Relaxed surfaces of GeAs3Lu4 (Pm-3m)

Miller indices refer to the conventional cell with roughly a = 5.7 Å. A slab's termination, or an adsorbate's site, needn't be the most stable one. Unless it was free, the lattice is the bulk crystal's, which may come from another functional.

A (100) slab (9 As, 3 Ge and 12 Lu atoms), relaxed in r2SCAN with the first 8 atoms held:
24
Lattice="5.6829 0 0 0 5.6829 0 0 0 29.4473" pbc="T T F"
Lu 0 0 13.303
As 2.841 0 13.303
As 0 2.841 13.303
Lu 2.841 2.841 13.303
Ge 0 0 16.144
Lu 2.841 0 16.144
Lu 0 2.841 16.144
As 2.841 2.841 16.144
As 2.841 0 7.528
As 0 2.841 7.528
Lu 0 0 7.701
Lu 2.841 2.841 7.723
Lu 2.841 0 10.434
Lu 0 2.841 10.434
Ge 0 0 10.5
As 2.841 2.841 10.472
Lu 0 0 18.997
As 2.841 0 18.966
As 0 2.841 18.966
Lu 2.841 2.841 19.007
Lu 2.841 0 21.739
Lu 0 2.841 21.739
Ge 0 0 21.899
As 2.841 2.841 21.926
